Relaxed crystal structures

HgMnCl4 (R-3m), relaxed in r2SCAN+U+rVV10:
{"group": "R-3m", "cell": {"a": 3.787, "c": 35.015}, "sites": [["Hg", "3a", 0, 0, 0], ["Mn", "3b", 0, 0, 0.5], ["Cl", "6c", 0, 0, 0.2051], ["Cl", "6c", 0, 0, 0.377]]}

Tl2MnVCl6 (Fm-3m), relaxed in r2SCAN+U+rVV10:
{"group": "Fm-3m", "cell": {"a": 9.936}, "sites": [["Tl", "8c", 0.25, 0.25, 0.25], ["Mn", "4a", 0, 0, 0], ["V", "4b", 0.5, 0.5, 0.5], ["Cl", "24e", 0.2511, 0, 0]]}

Rb2AgMnCl6 (Fm-3m), relaxed in r2SCAN+U+rVV10:
{"group": "Fm-3m", "cell": {"a": 10.051}, "sites": [["Rb", "8c", 0.25, 0.25, 0.25], ["Ag", "4a", 0, 0, 0], ["Mn", "4b", 0.5, 0.5, 0.5], ["Cl", "24e", 0.258, 0, 0]]}

TlMnCrCl6 (F-43m), relaxed in r2SCAN+U+rVV10:
{"group": "F-43m", "cell": {"a": 9.704}, "sites": [["Tl", "4c", 0.25, 0.25, 0.25], ["Mn", "4a", 0, 0, 0], ["Cr", "4b", 0.5, 0.5, 0.5], ["Cl", "24f", 0.2567, 0, 0]]}

Ag2MnCl4 (Cmmm), relaxed in r2SCAN+U+rVV10:
{"group": "Cmmm", "cell": {"a": 7.89, "b": 10.904, "c": 3.756}, "sites": [["Mn", "2a", 0, 0, 0], ["Ag", "4f", 0.25, 0.25, 0.5], ["Cl", "4h", 0.2223, 0, 0.5], ["Cl", "4i", 0, 0.2342, 0]]}

Ag2MnCl4 (Cmmm), relaxed in HSE06+D3:
{"group": "Cmmm", "cell": {"a": 7.888, "b": 10.897, "c": 3.745}, "sites": [["Mn", "2a", 0, 0, 0], ["Ag", "4f", 0.25, 0.25, 0.5], ["Cl", "4h", 0.2204, 0, 0.5], ["Cl", "4i", 0, 0.2327, 0]]}

Cs2HgMnCl6 (Fm-3m), relaxed in r2SCAN+U+rVV10:
{"group": "Fm-3m", "cell": {"a": 10.362}, "sites": [["Cs", "8c", 0.25, 0.25, 0.25], ["Mn", "4a", 0, 0, 0], ["Hg", "4b", 0.5, 0.5, 0.5], ["Cl", "24e", 0.2433, 0, 0]]}
